Relaxed surfaces of GdCo3B2 (P6/mmm)

Miller indices refer to the conventional cell with roughly a = 5.1 Å, c = 3.0 Å. A slab's termination, or an adsorbate's site, needn't be the most stable one. Unless it was free, the lattice is the bulk crystal's, which may come from another functional.

A (10-10) slab (4 B, 6 Co and 2 Gd atoms, net moment 0.7 μB), relaxed in RPBE with the first 6 atoms held:
12
Lattice="3.0257 0 0 0 5.0701 0 0 0 22.6993" pbc="T T F"
B 0 2.535 6.8
Co 1.513 1.272 7.136
Co 1.513 3.798 7.136
B 0 0 7.857
Co 1.513 0 9.368
Gd 0 2.535 9.368
B 0 0 10.835
Co 1.513 1.26 11.552
Co 1.513 3.811 11.552
B 0 2.535 12.405
Gd 0 0 13.662
Co 1.513 2.535 13.72

A (10-10) slab (4 B, 6 Co and 2 Gd atoms, net moment 0.7 μB), relaxed in RPBE with the first 6 atoms held:
12
Lattice="3.0257 0 0 0 5.0701 0 0 0 22.6993" pbc="T T F"
Gd 0 0 6.53
Co 1.513 2.535 6.466
B 0 2.535 7.782
Co 1.513 1.268 8.636
Co 1.513 3.803 8.636
B 0 0 9.368
Co 1.513 0 10.847
Gd 0 2.535 10.773
B 0 0 12.342
Co 1.513 1.273 13.049
Co 1.513 3.797 13.049
B 0 2.535 13.364

A (10-10) slab with O added as an adsorbate (16 B, 24 Co, 8 Gd and 1 O atoms, net moment 2 μB), relaxed in RPBE with the first 24 atoms held:
49
Lattice="6.0514 5.0701 0 -6.0514 5.0701 0 0 0 22.6993" pbc="T T F"
B -3.026 2.535 6.8
B 0 2.535 6.8
B 3.026 2.535 6.8
B 0 7.605 6.8
Co -1.513 1.272 7.136
Co 1.513 1.272 7.136
Co -1.513 3.798 7.136
Co 1.513 3.798 7.136
Co -1.513 6.342 7.136
Co 1.513 6.342 7.136
Co -1.513 8.869 7.136
Co 1.513 8.869 7.136
B 0 0 7.857
B -3.026 5.07 7.857
B 0 5.07 7.857
B 3.026 5.07 7.857
Gd -3.026 2.535 9.368
Gd 0 2.535 9.368
Gd 3.026 2.535 9.368
Co -4.539 5.07 9.368
Co -1.513 5.07 9.368
Co 1.513 5.07 9.368
Co 4.539 5.07 9.368
Gd 0 7.605 9.368
B -0.003 5.072 10.827
B 3.029 5.071 10.828
B 0.005 0.004 10.851
B -3.03 5.073 10.851
Co -1.501 1.26 11.544
Co -1.523 3.805 11.541
Co -1.528 6.329 11.545
Co 1.514 6.328 11.542
Co -1.504 8.875 11.54
Co -4.537 3.819 11.568
Co 1.512 3.821 11.573
Co -4.537 6.337 11.554
B 0 2.555 12.391
B 3.025 2.554 12.393
B 0.012 7.613 12.379
B 3.014 7.611 12.381
Gd 0 5.067 13.627
Gd 3.025 5.063 13.629
Co -1.55 2.524 13.691
Co 1.511 2.502 13.716
Co -1.474 7.596 13.69
Co 1.513 7.568 13.711
Gd -3.004 5.087 13.821
Gd 6.031 5.084 13.815
O -4.538 6.138 14.952
